Relaxed structures: Fm-3m LaH2(111) on P63/mmc Ti(0001)

7 cells of LaH2(111) on 13 of Ti(0001), with [3-1-2] along [7-5-20]; the film is strained by −0.1% and −0.1% in the plane and +0.3% along its normal. The learned potential PET-MAD placed the film on the substrate, for up to three pairs of terminations. DFT then relaxed up to 6 Å on each side of the interface, with the rest of the substrate held and the rest of the film rigid, and the same atoms of each slab alone.

The interface (56 H, 28 La and 65 Ti atoms), relaxed in r2SCAN+rVV10:
149
Lattice="-2.93 10.1498 0 -7.325 -7.6124 0 0 0 35.84" pbc="T T F"
Ti -7.334 -4.228 6.654
Ti -4.404 -4.228 6.654
Ti -8.799 -1.69 6.654
Ti -5.869 -1.69 6.654
Ti -2.939 -1.69 6.654
Ti -7.334 0.847 6.654
Ti -4.404 0.847 6.654
Ti -1.474 0.847 6.654
Ti -8.799 3.385 6.654
Ti -5.869 3.385 6.654
Ti -2.939 3.385 6.654
Ti -4.404 5.922 6.654
Ti -2.939 8.46 6.654
Ti -7.325 -5.922 8.825
Ti -5.86 -3.384 8.825
Ti -7.325 -0.847 8.825
Ti -4.395 -0.847 8.825
Ti -1.465 -0.847 8.825
Ti -8.79 1.691 8.825
Ti -5.86 1.691 8.825
Ti -2.93 1.691 8.825
Ti -7.325 4.228 8.825
Ti -4.395 4.228 8.825
Ti -1.465 4.228 8.825
Ti -5.86 6.765 8.825
Ti -2.93 6.765 8.825
Ti -7.325 -4.229 11.184
Ti -4.395 -4.229 11.184
Ti -8.79 -1.692 11.184
Ti -5.86 -1.692 11.184
Ti -2.93 -1.692 11.184
Ti -7.325 0.846 11.184
Ti -4.395 0.846 11.184
Ti -1.465 0.846 11.184
Ti -8.79 3.383 11.184
Ti -5.86 3.383 11.184
Ti -2.93 3.383 11.184
Ti -4.395 5.921 11.184
Ti -2.93 8.458 11.184
Ti -7.346 -5.952 13.531
Ti -5.881 -3.427 13.48
Ti -7.347 -0.885 13.471
Ti -4.417 -0.81 13.538
Ti -1.483 -0.795 13.503
Ti -8.745 1.702 13.476
Ti -5.811 1.682 13.505
Ti -7.276 4.237 13.475
Ti -4.361 4.225 13.533
Ti -1.507 4.189 13.504
Ti -5.896 6.808 13.474
Ti -2.961 6.806 13.47
Ti -2.932 1.689 13.711
Ti -8.855 -1.654 15.613
Ti -7.327 0.771 15.622
Ti -2.866 8.49 15.618
Ti -7.359 -4.219 15.718
Ti -4.396 -4.23 15.735
Ti -5.917 -1.772 15.676
Ti -2.906 -1.663 15.718
Ti -5.855 3.348 15.721
Ti -8.695 3.383 15.675
Ti -4.446 6.004 15.668
Ti -4.521 0.741 15.968
Ti -1.309 0.796 15.969
Ti -2.965 3.539 15.963
H -5.863 -3.433 16.893
H -8.792 -0.004 16.93
H -7.284 4.255 16.891
H -5.903 6.794 16.891
H -4.739 0.432 17.92
H -0.936 0.746 17.92
H -3.107 3.887 17.918
La -6.337 -5.564 18.604
La -8.639 -2.314 18.626
La -4.583 -1.88 18.6
La -6.862 1.279 18.632
La -5.188 4.91 18.6
La -3.54 8.638 18.627
La -2.929 1.69 18.729
H -4.391 -4.231 19.323
H -6.678 -0.982 19.407
H -8.997 2.314 19.404
H -3.364 6.271 19.405
H -2.694 -0.661 19.494
H -5.088 2.664 19.492
H -1.012 3.068 19.494
H -6.287 -5.573 21.083
H -8.588 -2.313 21.07
H -4.599 -1.92 21.079
H -6.884 1.321 21.07
H -5.215 4.94 21.083
H -3.559 8.59 21.067
H -2.927 1.687 21.16
La -4.392 -4.232 21.837
La -6.694 -0.979 21.862
La -2.72 -0.63 21.908
La -8.991 2.293 21.859
La -5.037 2.665 21.91
La -1.025 3.026 21.905
La -3.351 6.281 21.862
H -6.482 -3.27 22.697
H -8.784 -0.008 22.697
H -4.808 0.355 22.697
H -0.832 0.717 22.697
H -7.11 3.617 22.697
H -3.134 3.98 22.697
H -5.436 7.242 22.697
H -4.389 -4.237 24.332
H -6.692 -0.974 24.332
H -2.715 -0.612 24.332
H -8.994 2.288 24.332
H -5.017 2.651 24.332
H -1.041 3.013 24.332
H -3.343 6.275 24.332
La -6.481 -3.268 25.147
La -8.783 -0.006 25.147
La -4.806 0.357 25.147
La -0.83 0.719 25.147
La -7.108 3.619 25.147
La -3.132 3.982 25.147
La -5.434 7.244 25.147
H -6.275 -5.565 25.999
H -8.577 -2.303 25.999
H -4.601 -1.94 25.999
H -6.903 1.322 25.999
H -2.926 1.685 25.999
H -5.228 4.947 25.999
H -3.554 8.572 25.999
H -6.482 -3.28 27.618
H -8.785 -0.018 27.618
H -4.808 0.345 27.618
H -0.832 0.707 27.618
H -7.11 3.607 27.618
H -3.134 3.97 27.618
H -5.436 7.232 27.618
La -6.272 -5.567 28.338
La -8.574 -2.305 28.338
La -4.597 -1.943 28.338
La -6.9 1.32 28.338
La -2.923 1.683 28.338
La -5.225 4.945 28.338
La -3.551 8.57 28.338
H -4.39 -4.24 29.232
H -6.692 -0.977 29.232
H -2.716 -0.615 29.232
H -8.994 2.285 29.232
H -5.018 2.648 29.232
H -1.042 3.01 29.232
H -3.344 6.272 29.232

The strained slab of Fm-3m LaH2(111) alone (56 H and 28 La atoms), relaxed in r2SCAN+rVV10:
84
Lattice="-2.93 10.1498 0 -7.325 -7.6124 0 0 0 25.6" pbc="T T F"
H -6.488 -3.267 7.083
H -8.79 -0.005 7.083
H -4.814 0.358 7.083
H -0.837 0.72 7.083
H -7.116 3.62 7.083
H -3.139 3.983 7.083
H -5.441 7.245 7.083
La -6.281 -5.562 8.008
La -8.583 -2.3 8.008
La -4.606 -1.937 8.008
La -6.908 1.325 8.008
La -2.932 1.688 8.008
La -5.234 4.95 8.008
La -3.56 8.575 8.008
H -4.396 -4.233 8.701
H -6.698 -0.971 8.701
H -2.722 -0.608 8.701
H -9 2.292 8.701
H -5.024 2.654 8.701
H -1.047 3.017 8.701
H -3.349 6.279 8.701
H -6.276 -5.564 10.338
H -8.578 -2.302 10.338
H -4.602 -1.939 10.338
H -6.904 1.323 10.338
H -2.927 1.686 10.338
H -5.229 4.948 10.338
H -3.555 8.573 10.338
La -4.394 -4.236 11.155
La -6.696 -0.973 11.155
La -2.72 -0.611 11.155
La -8.998 2.289 11.155
La -5.022 2.652 11.155
La -1.046 3.014 11.155
La -3.348 6.277 11.155
H -6.486 -3.268 11.978
H -8.788 -0.006 11.978
H -4.811 0.357 11.978
H -0.835 0.719 11.978
H -7.114 3.619 11.978
H -3.137 3.982 11.978
H -5.439 7.244 11.978
H -4.393 -4.235 13.614
H -6.695 -0.972 13.614
H -2.719 -0.61 13.614
H -8.997 2.29 13.614
H -5.021 2.653 13.614
H -1.044 3.015 13.614
H -3.346 6.278 13.614
La -6.484 -3.266 14.429
La -8.786 -0.003 14.429
La -4.81 0.359 14.429
La -0.833 0.722 14.429
La -7.112 3.622 14.429
La -3.135 3.984 14.429
La -5.438 7.246 14.429
H -6.278 -5.563 15.28
H -8.58 -2.301 15.28
H -4.604 -1.938 15.28
H -6.906 1.324 15.28
H -2.93 1.687 15.28
H -5.232 4.949 15.28
H -3.557 8.574 15.28
H -6.486 -3.278 16.899
H -8.788 -0.015 16.899
H -4.812 0.347 16.899
H -0.835 0.71 16.899
H -7.114 3.609 16.899
H -3.137 3.972 16.899
H -5.439 7.234 16.899
La -6.275 -5.565 17.619
La -8.577 -2.303 17.619
La -4.601 -1.94 17.619
La -6.903 1.322 17.619
La -2.927 1.685 17.619
La -5.229 4.947 17.619
La -3.554 8.572 17.619
H -4.394 -4.238 18.514
H -6.696 -0.975 18.514
H -2.719 -0.613 18.514
H -8.998 2.287 18.514
H -5.021 2.65 18.514
H -1.045 3.012 18.514
H -3.347 6.274 18.514
